Relaxed point defects in ZrUN2 (R-3m)

Each is one defect in a periodic cell, named by the atoms that it adds and removes. Nearby atoms may have rearranged, and its site needn't be the most stable one. Unless it was free, the lattice is the bulk crystal's, which may come from another functional.

One N vacancy (N31U16Zr16, net moment 33.9 μB), relaxed in r2SCAN:
63
Lattice="6.585 -3.8018 -5.6878 0 7.6037 -5.6878 6.585 3.8018 5.6878" pbc="T T T"
U 6.585 0.01 -8.527
U 3.302 5.698 -8.527
U 9.868 5.698 -8.527
N 6.585 -1.9 -6.979
N 4.934 0.944 -6.969
N 8.236 0.944 -6.969
N 3.285 3.8 -6.969
N 9.885 3.8 -6.969
N 1.647 6.653 -6.979
N 4.936 6.661 -6.969
N 8.234 6.661 -6.969
N 11.523 6.653 -6.979
Zr 6.585 1.838 -5.652
Zr 3.305 1.908 -5.692
Zr 9.865 1.908 -5.692
Zr 4.884 4.784 -5.652
Zr 8.286 4.784 -5.652
Zr 6.585 7.589 -5.692
N 6.585 -0.004 -4.414
N 4.942 2.853 -4.409
N 8.228 2.853 -4.409
N 3.289 5.705 -4.414
N 6.585 5.699 -4.409
N 9.881 5.705 -4.414
U 6.585 -1.887 -2.865
U 6.585 3.802 -2.866
U 1.658 6.646 -2.865
U 11.512 6.646 -2.865
U 4.936 0.949 -2.842
U 8.234 0.949 -2.842
U 3.29 3.8 -2.842
U 9.88 3.8 -2.842
U 4.939 6.656 -2.842
U 8.231 6.656 -2.842
N 3.294 1.902 -1.286
N 6.585 1.9 -1.289
N 9.876 1.902 -1.286
N 4.938 4.753 -1.289
N 8.232 4.753 -1.289
N 6.585 7.602 -1.286
Zr 3.296 0.003 -0.005
Zr 9.874 0.003 -0.005
Zr 1.65 2.853 -0.005
Zr 4.942 2.853 -0.003
Zr 8.228 2.853 -0.003
Zr 11.52 2.853 -0.005
Zr 6.585 5.699 -0.003
Zr 4.939 8.55 -0.005
Zr 8.231 8.55 -0.005
N 1.639 0.946 1.277
N 11.531 0.946 1.277
N 4.938 0.953 1.282
N 8.232 0.953 1.282
N 3.294 3.8 1.282
N 6.585 3.802 1.28
N 9.876 3.8 1.282
N 4.941 6.653 1.282
N 8.229 6.653 1.282
N 6.585 9.513 1.277
U 6.585 1.9 2.836
U 4.938 4.753 2.836
U 8.232 4.753 2.836
Zr 6.585 3.802 5.671
